Relaxed surfaces of AsLiO3 (C2/m)

Miller indices refer to the conventional cell with roughly a = 12.8 Å, b = 3.0 Å, c = 5.7 Å, beta = 100.5°. A slab's termination, or an adsorbate's site, needn't be the most stable one. Unless it was free, the lattice is the bulk crystal's, which may come from another functional.

A (100) slab (4 As, 4 Li and 12 O atoms), relaxed in PBEsol:
20
Lattice="2.9052 0 0 0 5.5485 0 0 0 29.1603" pbc="T T F"
O 0 3.312 7.035
As 1.453 3.485 8.089
O 1.453 5.011 8.7
O 1.453 2.173 9.103
Li 0 0.699 9.183
Li 1.453 2.339 11.118
O 0 0.865 11.196
O 0 3.577 11.597
As 0 5.102 12.21
O 1.453 5.274 13.266
O 1.453 2.476 15.895
As 0 2.648 16.951
O 0 4.173 17.563
O 0 1.336 17.964
Li 1.453 5.411 18.043
Li 0 1.502 19.978
O 1.453 0.028 20.058
O 1.453 2.739 20.46
As 1.453 4.265 21.071
O 0 4.438 22.126
